Relaxed point defects in CaZrN2 (R-3m)

Each is one defect in a periodic cell, named by the atoms that it adds and removes. Nearby atoms may have rearranged, and its site needn't be the most stable one. Unless it was free, the lattice is the bulk crystal's, which may come from another functional.

One N vacancy (Ca16N31Zr16, charge +2, atomic moments summing to 0.3 μB), loosely relaxed in r2SCAN:
63
Lattice="6.6207 -3.8225 -5.596 0 7.645 -5.596 6.6207 3.8225 5.596" pbc="T T T"
Ca 6.622 3.825 -11.167
N 4.985 4.766 -9.559
N 8.257 4.766 -9.558
N 6.623 1.947 -9.548
Zr 3.319 5.728 -8.396
Ca 6.623 1.854 -5.562
Ca 4.921 4.806 -5.564
Ca 8.325 4.806 -5.566
N 3.314 0.002 -3.992
N 6.623 -0.013 -4.029
N 9.933 0.001 -3.993
N 1.653 2.872 -3.995
N 4.968 2.868 -4.024
N 8.276 2.867 -4.024
N 11.59 2.872 -3.995
N 3.308 5.748 -4.021
N 6.623 5.744 -4.018
N 9.936 5.747 -4.02
N 4.963 8.603 -3.994
N 8.281 8.602 -3.994
Zr 6.624 -1.753 -2.898
Zr 1.787 6.611 -2.9
Zr 11.456 6.61 -2.9
Zr 4.93 0.985 -2.785
Zr 8.316 0.986 -2.785
Zr 0.003 3.822 -2.802
Zr 3.321 3.776 -2.781
Zr 6.624 3.818 -2.787
Zr 9.927 3.776 -2.78
Zr 5.008 6.701 -2.79
Zr 8.236 6.7 -2.79
Zr 3.31 9.552 -2.801
N 4.997 -0.951 -1.609
N 8.247 -0.95 -1.61
N 3.328 1.922 -1.597
N 6.623 1.924 -1.611
N 9.919 1.922 -1.597
N 1.673 4.803 -1.61
N 4.971 4.777 -1.612
N 8.273 4.778 -1.612
N 11.57 4.802 -1.61
N 3.298 7.633 -1.599
N 6.623 7.641 -1.594
N 9.95 7.635 -1.597
Ca 3.317 0.017 -0.016
Ca 6.622 0.015 -0.009
Ca 9.927 0.016 -0.016
Ca 1.674 2.864 -0.017
Ca 4.979 2.875 0.012
Ca 8.269 2.875 0.012
Ca 11.572 2.864 -0.017
Ca 3.32 5.733 -0.008
Ca 6.623 5.722 0.006
Ca 9.925 5.733 -0.008
Ca 4.977 8.586 -0.023
Ca 8.267 8.587 -0.024
N 6.623 3.827 1.607
Zr 6.625 1.923 2.798
Zr 4.983 4.768 2.792
Zr 8.262 4.767 2.792
N 4.965 2.87 4.004
N 8.278 2.871 4.004
N 6.623 5.743 4.004

One Zr vacancy (Ca16N32Zr15, charge -4), loosely relaxed in r2SCAN:
63
Lattice="6.6207 -3.8225 -5.596 0 7.645 -5.596 6.6207 3.8225 5.596" pbc="T T T"
N 6.621 1.908 -9.619
N 4.965 4.776 -9.619
N 8.278 4.773 -9.621
N 6.621 3.821 -7.187
Ca 4.951 -0.931 -5.596
Ca 3.313 1.909 -5.598
Ca 3.341 7.64 -5.597
Ca 6.621 7.643 -5.597
Ca 6.622 1.963 -5.539
Ca 5.011 4.753 -5.543
Ca 8.23 4.75 -5.538
N 4.801 2.769 -4.065
N 8.441 2.768 -4.064
N 6.621 5.927 -4.061
N 3.269 -0.024 -4.003
N 6.62 0.012 -4.028
N 9.973 -0.025 -4.003
N 1.622 2.843 -4.003
N 11.621 2.844 -4.002
N 3.324 5.72 -4.024
N 9.922 5.724 -4.029
N 4.968 8.647 -4.004
N 8.275 8.645 -4.002
Zr 6.622 -1.889 -2.774
Zr 1.672 0.963 -2.824
Zr 11.563 0.964 -2.82
Zr 5.023 1.063 -2.801
Zr 8.212 1.06 -2.801
Zr 3.429 3.815 -2.799
Zr 9.813 3.822 -2.802
Zr 5.03 6.579 -2.8
Zr 8.22 6.577 -2.799
Zr 1.678 6.678 -2.778
Zr 11.569 6.676 -2.776
Zr 6.619 9.53 -2.827
Zr 3.31 9.553 -2.8
N 4.968 -1.002 -1.599
N 8.274 -1.001 -1.597
N 3.321 1.915 -1.57
N 9.919 1.92 -1.573
N 1.62 4.798 -1.599
N 11.623 4.799 -1.598
N 6.623 7.629 -1.572
N 3.268 7.668 -1.597
N 9.971 7.666 -1.598
N 6.62 1.713 -1.539
N 4.802 4.876 -1.536
N 8.443 4.875 -1.534
Ca 5.01 2.892 -0.062
Ca 8.23 2.889 -0.057
Ca 6.62 5.678 -0.06
Ca 9.902 -0.002 -0.002
Ca 1.67 2.892 0
Ca 3.309 5.731 -0.002
Ca 4.951 8.571 -0.005
Ca 8.292 8.574 -0.004
N 6.62 3.821 1.587
Zr 9.93 1.91 2.796
Zr 6.622 7.643 2.795
N 4.964 2.868 4.02
N 8.277 2.868 4.02
N 6.621 5.734 4.019
Ca 6.62 3.821 5.594

One Zr vacancy (Ca16N32Zr15, charge -3, atomic moments summing to 0.7 μB), loosely relaxed in r2SCAN:
63
Lattice="6.6207 -3.8225 -5.596 0 7.645 -5.596 6.6207 3.8225 5.596" pbc="T T T"
N 6.621 1.912 -9.615
N 4.966 4.775 -9.618
N 8.276 4.771 -9.615
N 6.625 3.82 -7.184
Ca 6.625 1.958 -5.542
Ca 8.241 4.749 -5.544
Ca 5.004 4.753 -5.547
N 4.807 2.751 -4.069
N 8.444 2.764 -4.057
N 6.631 5.932 -4.068
N 3.275 -0.024 -4.006
N 6.623 0.007 -4.026
N 9.963 -0.026 -4.004
N 1.626 2.845 -4
N 11.617 2.851 -3.998
N 3.321 5.726 -4.025
N 9.923 5.725 -4.023
N 4.97 8.634 -4.003
N 8.273 8.642 -4.007
Zr 6.618 -1.893 -2.783
Zr 1.668 0.962 -2.82
Zr 5.001 1.028 -2.813
Zr 8.25 1.037 -2.824
Zr 3.401 3.838 -2.783
Zr 9.84 3.805 -2.817
Zr 4.99 6.601 -2.776
Zr 8.243 6.612 -2.788
Zr 1.665 6.68 -2.784
Zr 11.573 6.677 -2.779
Zr 6.622 9.536 -2.817
N 4.968 -1.001 -1.592
N 8.273 -0.993 -1.597
N 3.321 1.918 -1.58
N 9.92 1.917 -1.577
N 1.624 4.79 -1.6
N 11.618 4.797 -1.598
N 6.619 7.634 -1.578
N 3.278 7.668 -1.596
N 9.967 7.666 -1.594
N 6.611 1.71 -1.531
N 4.799 4.878 -1.541
N 8.434 4.891 -1.53
Ca 5 2.892 -0.055
Ca 8.238 2.888 -0.052
Ca 6.617 5.685 -0.057
Ca 3.338 0.001 -0.001
Ca 6.621 -0.002 -0.002
Ca 9.904 -0.003 -0.003
Ca 1.668 2.883 -0.003
Ca 11.572 2.891 -0.004
Ca 3.31 5.732 -0.002
Ca 9.932 5.732 -0.002
Ca 4.954 8.578 -0.002
Ca 8.289 8.572 0
N 6.617 3.823 1.583
Zr 3.311 1.91 2.796
Zr 9.931 1.909 2.796
Zr 4.957 4.781 2.78
Zr 6.621 7.644 2.796
N 4.966 2.87 4.017
N 8.277 2.867 4.019
N 6.62 5.73 4.014
Ca 6.621 3.821 5.594

One interstitial N atom (Ca16N33Zr16, charge +1, atomic moments summing to 1.4 μB), loosely relaxed in r2SCAN:
65
Lattice="6.6207 -3.8225 -5.596 0 7.645 -5.596 6.6207 3.8225 5.596" pbc="T T T"
N 6.605 1.92 -9.604
N 4.929 4.788 -9.607
N 8.149 4.766 -9.577
Zr 6.605 0.007 -8.379
Zr 8.233 2.889 -8.41
Zr 9.811 5.805 -8.253
N 6.599 3.823 -7.182
Ca 3.175 7.508 -5.712
Ca 4.965 -0.936 -5.608
Ca 6.601 1.903 -5.608
Ca 9.885 1.942 -5.591
Ca 4.955 4.773 -5.6
Ca 8.243 4.769 -5.574
Ca 11.579 4.783 -5.599
N 3.301 0.008 -4.008
N 6.604 0.012 -3.999
N 9.88 0.107 -3.973
N 1.634 2.878 -4.016
N 4.95 2.87 -4.006
N 8.246 2.89 -4.01
N 11.566 2.876 -4.011
N 3.312 5.744 -3.997
N 6.602 5.73 -3.994
N 9.917 5.743 -4.008
N 5.255 8.458 -4.022
N 8.27 8.613 -4
Zr 6.582 -1.919 -2.826
Zr 4.937 0.971 -2.813
Zr 8.255 0.993 -2.828
Zr 11.548 0.98 -2.814
Zr 3.264 3.807 -2.821
Zr 6.643 3.804 -2.83
Zr 9.93 3.837 -2.792
Zr 8.258 6.699 -2.794
Zr 11.564 6.683 -2.795
Zr 4.955 6.569 -2.736
N 3.277 1.934 -1.653
N 4.926 -0.954 -1.597
N 8.251 -0.943 -1.591
N 6.599 1.943 -1.591
N 9.922 1.934 -1.585
N 1.635 4.78 -1.601
N 4.943 4.826 -1.607
N 8.262 4.787 -1.601
N 11.567 4.789 -1.606
N 3.303 7.691 -1.624
N 6.618 7.653 -1.589
N 9.919 7.653 -1.599
Ca 6.668 -0.029 -0.076
Ca 5.009 3.037 -0.108
Ca 9.92 0.032 0.023
Ca 13.189 0.023 0.009
Ca 1.698 2.84 0.023
Ca 8.271 2.879 -0.005
Ca 9.921 5.737 -0.013
Ca 6.624 5.758 0.007
Ca 8.259 8.58 0.009
N 4.204 1.371 1.114
N 6.613 3.822 1.598
Zr 9.958 1.903 2.762
Zr 8.259 4.823 2.773
Zr 6.727 1.972 2.867
N 4.924 2.854 3.969
N 8.229 2.865 3.985
N 6.615 5.749 3.999

One interstitial N atom (Ca16N33Zr16, charge +3), loosely relaxed in r2SCAN:
65
Lattice="6.6207 -3.8225 -5.596 0 7.645 -5.596 6.6207 3.8225 5.596" pbc="T T T"
N 6.622 1.911 -9.578
N 5.003 4.769 -9.593
N 8.24 4.767 -9.594
N 6.621 3.754 -7.148
N 6.619 4.833 -6.656
Ca 6.622 1.839 -5.556
Ca 6.62 7.545 -5.63
Ca 4.737 4.782 -5.46
Ca 8.504 4.787 -5.46
N 6.621 0.009 -4.069
N 3.307 -0.022 -4.003
N 9.935 -0.022 -4.001
N 4.944 2.848 -4.016
N 8.298 2.847 -4.017
N 1.658 2.857 -3.997
N 11.583 2.858 -3.997
N 3.27 5.743 -3.997
N 6.62 5.717 -3.959
N 9.973 5.743 -3.995
N 4.969 8.574 -4
N 8.273 8.572 -3.998
Zr 6.622 -1.758 -3.05
Zr 1.778 6.594 -2.897
Zr 11.465 6.594 -2.896
Zr 4.938 0.986 -2.801
Zr 8.303 0.988 -2.8
Zr 3.303 3.756 -2.763
Zr 6.622 3.808 -2.775
Zr 9.937 3.756 -2.763
Zr 4.994 6.692 -2.774
Zr 8.246 6.691 -2.774
N 4.945 -0.954 -1.64
N 8.297 -0.953 -1.64
N 3.321 1.907 -1.611
N 6.62 1.884 -1.619
N 9.922 1.907 -1.611
N 1.659 4.789 -1.614
N 4.974 4.755 -1.612
N 8.268 4.756 -1.61
N 11.582 4.788 -1.614
N 3.289 7.612 -1.603
N 6.621 7.62 -1.607
N 9.952 7.613 -1.604
Ca 1.686 2.863 -0.051
Ca 11.556 2.862 -0.051
Ca 3.309 0.019 -0.029
Ca 9.932 0.019 -0.027
Ca 4.984 2.836 0
Ca 8.258 2.834 0
Ca 3.33 5.698 -0.009
Ca 6.621 5.702 0.005
Ca 9.912 5.698 -0.008
Ca 5.007 8.569 -0.025
Ca 8.233 8.569 -0.026
Ca 6.62 11.433 -0.027
N 6.622 3.804 1.593
Zr 3.321 1.906 2.783
Zr 6.62 1.9 2.764
Zr 9.921 1.909 2.784
Zr 4.993 4.745 2.777
Zr 8.25 4.746 2.777
Zr 6.621 7.62 2.778
N 4.954 2.846 3.988
N 8.286 2.845 3.987
N 6.622 5.72 3.989

One interstitial N atom (Ca16N33Zr16, charge -1), loosely relaxed in r2SCAN:
65
Lattice="6.6207 -3.8225 -5.596 0 7.645 -5.596 6.6207 3.8225 5.596" pbc="T T T"
N 8.36 4.795 -9.689
N 5.006 4.751 -9.565
Zr 4.983 2.893 -8.336
Zr 6.62 5.701 -8.348
N 7.006 3.596 -7.465
N 6.094 4.143 -6.697
Ca 4.983 -0.959 -5.596
Ca 8.268 -0.952 -5.596
Ca 3.326 1.928 -5.597
Ca 6.622 1.963 -5.614
Ca 8.235 4.747 -5.618
Ca 11.581 4.787 -5.592
Ca 0.011 7.636 -5.605
Ca 6.611 7.619 -5.599
Ca 9.943 7.631 -5.593
Ca 4.726 4.907 -5.451
N 0.035 5.642 -4.092
N 3.315 -0.009 -4.032
N 6.63 -0.019 -3.996
N 9.936 0.01 -4.005
N 1.665 2.838 -4.013
N 4.959 2.869 -3.968
N 8.283 2.86 -4.01
N 11.579 2.866 -4.005
N 3.342 5.72 -3.965
N 6.619 5.749 -3.959
N 9.948 5.74 -3.993
N 4.988 8.6 -4.014
N 8.28 8.603 -4.03
Zr 1.766 6.616 -2.953
Zr 4.968 0.933 -2.81
Zr 8.27 0.948 -2.807
Zr 0.018 3.836 -2.825
Zr 3.316 3.782 -2.763
Zr 6.604 3.827 -2.809
Zr 9.938 3.824 -2.807
Zr 4.999 6.701 -2.763
Zr 8.292 6.676 -2.811
Zr 3.308 9.528 -2.822
N 8.263 -0.992 -1.594
N 4.898 -0.868 -1.608
N 3.302 1.908 -1.6
N 6.638 1.903 -1.601
N 9.935 1.912 -1.593
N 1.688 4.714 -1.617
N 4.983 4.766 -1.57
N 8.294 4.772 -1.599
N 11.612 4.806 -1.592
N 3.38 7.658 -1.608
N 6.616 7.662 -1.596
N 9.833 7.658 -1.602
Ca 3.315 0.041 -0.037
Ca 4.972 2.859 -0.002
Ca 8.282 2.862 -0.014
Ca 3.305 5.737 -0.017
Ca 6.627 5.728 -0.003
Ca 8.239 8.569 -0.041
N 6.62 3.823 1.581
Zr 6.618 1.905 2.786
Zr 9.912 1.925 2.806
Zr 4.961 4.773 2.792
Zr 8.265 4.786 2.788
N 4.974 2.878 3.99
N 8.279 2.859 3.984
N 6.627 5.718 3.993

One interstitial N atom (Ca16N33Zr16, charge -3), loosely relaxed in r2SCAN:
65
Lattice="6.6207 -3.8225 -5.596 0 7.645 -5.596 6.6207 3.8225 5.596" pbc="T T T"
Ca 6.627 3.822 -11.173
N 6.628 1.906 -9.561
N 4.968 4.779 -9.561
N 8.275 4.785 -9.594
Zr 4.965 2.869 -8.386
N 6.616 3.822 -7.17
N 11.588 6.687 -6.778
Ca 8.253 -0.952 -5.607
Ca 6.633 1.902 -5.592
Ca 9.923 1.931 -5.61
Ca 4.965 4.792 -5.591
Ca 8.29 4.782 -5.595
Ca 11.585 4.769 -5.576
Ca 3.298 7.626 -5.608
Ca 6.635 7.627 -5.607
Ca 9.926 7.644 -5.578
N 9.618 0.184 -4.151
N 4.969 8.236 -4.149
N 3.37 -0.03 -4.004
N 6.562 -0.029 -4.006
N 1.662 2.929 -4.006
N 4.966 2.871 -4.029
N 8.271 2.93 -4.005
N 11.587 2.868 -3.996
N 3.257 5.701 -4.005
N 6.676 5.699 -4.005
N 9.924 5.729 -3.965
N 8.28 8.607 -3.996
Zr 6.624 -1.908 -2.803
Zr 4.966 0.944 -2.794
Zr 8.289 0.952 -2.822
Zr 3.313 3.816 -2.797
Zr 6.615 3.815 -2.797
Zr 9.924 3.815 -2.801
Zr 1.665 6.679 -2.804
Zr 4.966 6.701 -2.82
Zr 8.265 6.679 -2.801
N 4.968 -0.96 -1.588
N 8.274 -0.955 -1.599
N 3.335 1.929 -1.607
N 6.597 1.929 -1.607
N 9.926 1.915 -1.595
N 4.967 4.746 -1.606
N 1.643 4.791 -1.593
N 8.289 4.788 -1.591
N 11.587 4.78 -1.572
N 3.309 7.645 -1.599
N 6.621 7.643 -1.598
N 9.936 7.644 -1.573
Ca 4.967 2.864 -0.077
Ca 11.585 2.848 0.002
Ca 8.301 2.868 -0.01
Ca 9.919 5.724 0.005
Ca 6.629 5.751 -0.012
Ca 8.261 8.606 0
N 6.933 3.999 1.449
N 4.96 2.874 2.079
Zr 3.331 1.926 2.797
Zr 6.593 1.924 2.794
Zr 9.926 1.914 2.795
Zr 4.964 4.748 2.796
Zr 8.261 4.776 2.776
Zr 6.625 7.636 2.795
N 8.278 2.867 3.993
N 6.626 5.737 4.001

One interstitial N atom (Ca16N33Zr16, charge +2, atomic moments summing to 0.7 μB), loosely relaxed in r2SCAN:
65
Lattice="6.6207 -3.8225 -5.596 0 7.645 -5.596 6.6207 3.8225 5.596" pbc="T T T"
N 6.622 1.898 -9.594
N 4.995 4.771 -9.594
N 8.247 4.771 -9.593
N 6.62 3.582 -7.12
N 6.621 4.742 -6.752
Ca 6.62 7.563 -5.636
Ca 6.621 1.815 -5.532
Ca 4.787 4.793 -5.472
Ca 8.455 4.797 -5.471
N 3.306 -0.012 -4.015
N 6.621 0.011 -4.036
N 9.937 -0.011 -4.016
N 1.657 2.851 -4.004
N 4.946 2.869 -4.01
N 8.296 2.87 -4.01
N 11.584 2.852 -4.005
N 3.28 5.745 -4.001
N 6.621 5.747 -3.95
N 9.963 5.745 -4.001
N 4.973 8.578 -4.004
N 8.269 8.576 -4.003
Zr 6.621 -1.791 -3.015
Zr 1.773 6.598 -2.897
Zr 11.467 6.598 -2.896
Zr 4.936 0.96 -2.79
Zr 8.306 0.959 -2.79
Zr 3.309 3.757 -2.772
Zr 6.621 3.812 -2.776
Zr 9.933 3.757 -2.772
Zr 5.005 6.689 -2.778
Zr 8.234 6.69 -2.778
N 4.912 -0.914 -1.635
N 8.332 -0.909 -1.635
N 3.312 1.917 -1.605
N 6.621 1.901 -1.62
N 9.93 1.918 -1.605
N 1.657 4.782 -1.616
N 4.966 4.762 -1.605
N 8.276 4.761 -1.605
N 11.584 4.781 -1.616
N 3.285 7.624 -1.606
N 6.621 7.63 -1.591
N 9.957 7.623 -1.606
Ca 3.306 0.023 -0.026
Ca 9.936 0.024 -0.025
Ca 4.982 2.841 0.002
Ca 8.26 2.841 0.002
Ca 1.682 2.859 -0.047
Ca 11.56 2.859 -0.047
Ca 3.32 5.709 -0.011
Ca 6.621 5.702 0.003
Ca 9.922 5.708 -0.011
Ca 4.995 8.571 -0.025
Ca 8.245 8.571 -0.025
Ca 6.621 11.437 -0.026
N 6.621 3.808 1.594
Zr 3.32 1.914 2.793
Zr 6.62 1.896 2.765
Zr 9.921 1.914 2.793
Zr 4.985 4.752 2.775
Zr 8.256 4.752 2.776
Zr 6.62 7.624 2.778
N 4.962 2.852 3.99
N 8.28 2.852 3.989
N 6.621 5.72 3.987

One interstitial Zr atom (Ca16N32Zr17, charge +4), loosely relaxed in r2SCAN:
65
Lattice="6.6207 -3.8225 -5.596 0 7.645 -5.596 6.6207 3.8225 5.596" pbc="T T T"
N 8.337 4.812 -9.693
N 6.639 1.911 -9.597
N 4.976 4.792 -9.601
Zr 8.255 2.827 -8.375
Zr 6.574 5.739 -8.373
Zr 9.932 5.74 -7.931
N 6.639 3.833 -7.222
Ca 7.826 -0.692 -5.734
Ca 3.31 7.11 -5.737
Ca 3.309 1.911 -5.578
Ca 6.569 1.976 -5.603
Ca 4.998 4.698 -5.603
Ca 8.24 4.757 -5.532
Ca 11.622 4.757 -5.533
Ca 9.931 7.685 -5.529
N 9.931 -0.086 -4.095
N 4.903 8.636 -4.095
N 3.31 0.019 -3.96
N 6.564 0.032 -3.96
N 8.266 2.848 -4.003
N 11.595 2.846 -4.004
N 1.673 2.856 -3.962
N 4.947 2.855 -3.962
N 3.311 5.665 -3.96
N 6.602 5.735 -4.001
N 9.931 5.732 -3.988
N 8.263 8.614 -4.004
Zr 6.661 3.845 -2.86
Zr 13.201 3.845 -2.862
Zr 9.932 9.508 -2.862
Zr 4.982 0.947 -2.809
Zr 8.247 0.995 -2.777
Zr 11.615 0.996 -2.778
Zr 3.31 3.843 -2.806
Zr 9.93 3.831 -2.797
Zr 4.984 6.648 -2.777
Zr 8.283 6.685 -2.798
Zr 11.577 6.685 -2.798
Zr 6.667 9.561 -2.777
N 4.997 -1.005 -1.625
N 6.678 1.908 -1.622
N 9.931 1.89 -1.628
N 1.628 4.831 -1.623
N 4.991 4.832 -1.622
N 8.274 4.777 -1.6
N 11.587 4.778 -1.601
N 6.602 7.655 -1.626
N 9.931 7.65 -1.598
N 8.271 -0.953 -1.544
N 3.309 1.913 -1.451
N 3.31 7.644 -1.543
Ca 5.416 3.131 -0.136
Ca 0.013 0.009 0.003
Ca 6.608 0.007 0.004
Ca 8.359 2.879 -0.007
Ca 11.503 2.879 -0.007
Ca 3.309 5.719 0.002
Ca 6.672 5.799 -0.007
Ca 8.243 8.52 -0.008
Zr 3.31 1.9 0.62
N 6.678 3.855 1.637
Zr 8.259 4.769 2.788
N 8.243 2.816 3.971
N 6.562 5.731 3.974
N 4.969 2.868 4.054

N in place of one Ca atom (Ca15N33Zr16, charge +1), loosely relaxed in r2SCAN:
64
Lattice="6.6207 -3.8225 -5.596 0 7.645 -5.596 6.6207 3.8225 5.596" pbc="T T T"
N 6.625 1.849 -9.533
N 4.908 4.815 -9.533
N 8.342 4.824 -9.514
Zr 6.659 0.044 -8.373
Zr 4.976 2.877 -8.409
Zr 8.237 2.862 -8.426
Zr 6.598 5.704 -8.429
Zr 9.828 5.675 -8.45
N 6.617 3.83 -7.21
Ca 5.011 -1.021 -5.606
Ca 3.324 1.925 -5.591
Ca 6.614 1.904 -5.595
Ca 9.896 1.9 -5.625
Ca 4.951 4.784 -5.594
Ca 8.279 4.785 -5.603
Ca 11.615 4.72 -5.515
N 3.33 0.012 -4.015
N 6.63 -0.017 -3.995
N 9.955 -0.007 -3.964
N 1.669 2.88 -4.012
N 4.966 2.874 -4.001
N 8.277 2.871 -3.993
N 11.565 2.851 -4.047
N 6.619 5.737 -3.991
N 9.942 5.748 -4.016
N 3.293 5.762 -3.998
N 4.968 8.634 -3.961
N 8.244 8.598 -4.048
Zr 3.355 -1.888 -2.776
Zr 8.285 0.94 -2.805
Zr 4.958 0.963 -2.805
Zr 3.308 3.815 -2.804
Zr 6.588 3.806 -2.813
Zr 9.904 3.85 -2.778
Zr 4.952 6.705 -2.805
Zr 8.282 6.659 -2.776
N 4.958 -0.949 -1.597
N 8.321 -0.937 -1.57
N 3.291 1.911 -1.597
N 6.625 1.913 -1.597
N 9.976 1.911 -1.605
N 1.653 4.78 -1.592
N 4.964 4.79 -1.597
N 8.287 4.792 -1.612
N 11.573 4.781 -1.6
N 9.925 7.641 -1.602
N 3.339 7.681 -1.571
N 6.635 7.694 -1.607
Ca 3.209 0.001 -0.019
Ca 6.591 -0.023 -0.033
Ca 1.598 2.785 -0.015
Ca 4.952 2.862 0.016
Ca 8.29 2.896 -0.03
Ca 6.648 5.742 -0.031
Ca 8.239 8.676 -0.012
Ca 9.888 0.064 0.083
N 6.6 3.817 1.622
Zr 6.788 1.837 2.683
Zr 4.979 4.963 2.678
Zr 8.263 4.771 2.793
N 8.308 2.838 3.902
N 6.609 5.788 3.898
N 5.107 2.979 4.251
N 5.95 3.457 4.906

N in place of one Ca atom (Ca15N33Zr16, charge -1, atomic moments summing to 1.4 μB), loosely relaxed in r2SCAN:
64
Lattice="6.6207 -3.8225 -5.596 0 7.645 -5.596 6.6207 3.8225 5.596" pbc="T T T"
N 4.813 4.828 -9.587
N 6.631 1.847 -9.513
N 8.396 4.781 -9.499
Zr 5.021 2.739 -8.369
N 6.627 3.825 -7.224
Ca 6.661 1.888 -5.602
Ca 4.97 4.776 -5.625
Ca 8.313 4.767 -5.606
Ca 1.614 4.861 -5.6
Ca 3.243 7.637 -5.598
N 5.817 -3.085 -4.771
N 3.332 0.005 -4.034
N 6.648 -0.033 -4.01
N 9.923 -0.009 -4.031
N 1.686 2.888 -4.041
N 4.991 2.852 -4.022
N 8.304 2.857 -4.021
N 11.586 2.866 -4.033
N 3.315 5.733 -4.018
N 6.641 5.722 -4.021
N 9.983 5.733 -4.016
N 4.983 8.572 -4.037
N 8.298 8.573 -4.039
Zr 6.745 -1.902 -2.796
Zr 4.965 0.93 -2.807
Zr 8.311 0.946 -2.837
Zr 0.053 3.793 -2.838
Zr 3.311 3.812 -2.814
Zr 6.622 3.819 -2.81
Zr 9.943 3.791 -2.837
Zr 1.665 6.701 -2.843
Zr 4.98 6.691 -2.811
Zr 8.3 6.71 -2.806
N 4.974 -0.956 -1.606
N 8.275 -0.955 -1.597
N 3.314 1.888 -1.608
N 6.637 1.906 -1.616
N 9.959 1.903 -1.604
N 1.695 4.744 -1.592
N 4.994 4.766 -1.616
N 8.294 4.769 -1.621
N 11.585 4.801 -1.587
N 3.356 7.621 -1.582
N 9.925 7.648 -1.599
N 6.64 7.654 -1.608
Ca 9.996 -0.03 -0.059
Ca 11.629 2.866 -0.062
Ca 6.627 -0.001 -0.005
Ca 1.6 2.737 -0.019
Ca 4.966 2.854 -0.018
Ca 8.294 2.855 -0.015
Ca 3.339 5.708 -0.023
Ca 6.637 5.738 -0.022
Ca 9.927 5.738 -0.003
Ca 5.034 8.672 -0.014
N 6.634 3.813 1.57
Zr 3.365 1.897 2.768
Zr 6.616 1.939 2.82
Zr 9.871 1.937 2.829
Zr 5.019 4.764 2.811
Zr 8.259 4.758 2.813
N 4.948 2.83 3.895
N 8.321 2.845 3.908
N 6.642 5.784 3.861

N in place of one Ca atom (Ca15N33Zr16, charge -3), loosely relaxed in r2SCAN:
64
Lattice="6.6207 -3.8225 -5.596 0 7.645 -5.596 6.6207 3.8225 5.596" pbc="T T T"
N 5.781 4.363 -10.127
N 6.722 1.774 -9.535
N 4.702 4.933 -9.492
Zr 5.051 2.904 -8.52
N 6.613 3.834 -7.21
Ca 3.339 1.912 -5.623
Ca 6.641 1.89 -5.628
Ca 1.63 4.846 -5.606
Ca 4.965 4.78 -5.626
Ca 8.309 4.782 -5.627
N 3.325 0.039 -4.028
N 6.628 -0.047 -4.032
N 9.909 -0.007 -4.046
N 1.712 2.872 -4.033
N 4.996 2.861 -4.022
N 8.297 2.86 -4.032
N 11.586 2.878 -4.043
N 3.326 5.732 -4.012
N 6.643 5.72 -4.021
N 9.992 5.758 -4.04
N 4.994 8.558 -4.04
N 8.263 8.575 -4.029
N 1.835 8.571 -3.946
Zr 6.615 -1.973 -2.899
Zr 1.66 6.71 -2.897
Zr 4.956 0.921 -2.805
Zr 8.309 0.923 -2.835
Zr 0.031 3.827 -2.801
Zr 3.297 3.809 -2.812
Zr 6.637 3.816 -2.819
Zr 9.985 3.817 -2.827
Zr 4.981 6.706 -2.816
Zr 8.311 6.721 -2.802
Zr 9.884 9.575 -2.762
N 8.294 -0.95 -1.616
N 4.958 -0.904 -1.554
N 3.318 1.9 -1.605
N 6.647 1.908 -1.617
N 9.966 1.9 -1.614
N 1.698 4.734 -1.572
N 5.004 4.765 -1.605
N 8.306 4.771 -1.62
N 11.605 4.771 -1.618
N 3.361 7.631 -1.575
N 6.638 7.649 -1.603
N 9.883 7.648 -1.557
Ca 3.249 -0.008 -0.013
Ca 6.638 -0.011 -0.022
Ca 10.043 0.002 -0.03
Ca 1.602 2.719 -0.014
Ca 4.968 2.848 -0.016
Ca 11.646 2.776 -0.024
Ca 8.312 2.853 -0.017
Ca 3.332 5.722 -0.023
Ca 6.649 5.749 -0.014
Ca 5.059 8.698 -0.022
N 6.636 3.817 1.543
Zr 3.319 1.906 2.784
Zr 6.614 1.946 2.813
Zr 5.032 4.756 2.819
Zr 8.254 4.756 2.819
N 4.956 2.841 3.867
N 8.277 2.87 3.922
N 6.633 5.749 3.867

N in place of one Ca atom (Ca15N33Zr16, charge -2, atomic moments summing to 0.7 μB), loosely relaxed in r2SCAN:
64
Lattice="6.6207 -3.8225 -5.596 0 7.645 -5.596 6.6207 3.8225 5.596" pbc="T T T"
N 6.626 1.847 -9.519
N 8.449 4.737 -9.517
N 4.786 4.868 -9.521
Zr 5.022 2.748 -8.378
N 6.63 3.824 -7.23
Ca 6.662 1.888 -5.603
Ca 4.972 4.781 -5.623
Ca 8.306 4.786 -5.626
Ca 1.613 4.872 -5.605
Ca 3.263 7.636 -5.601
N 5.827 -3.024 -4.722
N 3.327 0.006 -4.033
N 6.633 -0.026 -4.016
N 9.912 -0.014 -4.035
N 1.686 2.898 -4.048
N 4.993 2.86 -4.022
N 8.303 2.868 -4.028
N 11.585 2.868 -4.038
N 3.324 5.729 -4.015
N 6.641 5.721 -4.021
N 9.986 5.739 -4.019
N 4.998 8.562 -4.034
N 8.284 8.567 -4.029
Zr 6.639 -1.959 -2.891
Zr 1.678 6.721 -2.858
Zr 4.966 0.925 -2.795
Zr 8.306 0.906 -2.819
Zr 0.058 3.798 -2.839
Zr 3.302 3.812 -2.809
Zr 6.626 3.814 -2.811
Zr 9.933 3.781 -2.845
Zr 4.981 6.699 -2.817
Zr 8.298 6.714 -2.813
Zr 9.896 9.565 -2.771
N 4.965 -0.913 -1.568
N 8.304 -0.942 -1.61
N 3.309 1.892 -1.609
N 6.637 1.908 -1.612
N 9.965 1.908 -1.607
N 1.692 4.725 -1.585
N 4.994 4.761 -1.61
N 8.296 4.765 -1.617
N 11.589 4.806 -1.588
N 3.356 7.621 -1.569
N 9.913 7.645 -1.582
N 6.639 7.652 -1.603
Ca 11.625 2.859 -0.066
Ca 6.641 -0.013 -0.022
Ca 10.069 -0.006 -0.031
Ca 1.587 2.704 -0.015
Ca 4.961 2.844 -0.013
Ca 8.297 2.843 -0.016
Ca 3.331 5.705 -0.021
Ca 6.637 5.737 -0.024
Ca 9.929 5.737 -0.002
Ca 5.032 8.672 -0.017
N 6.634 3.814 1.557
Zr 3.331 1.907 2.786
Zr 6.613 1.934 2.809
Zr 8.26 4.736 2.819
Zr 5.027 4.756 2.819
N 4.964 2.829 3.874
N 8.316 2.862 3.913
N 6.638 5.784 3.852
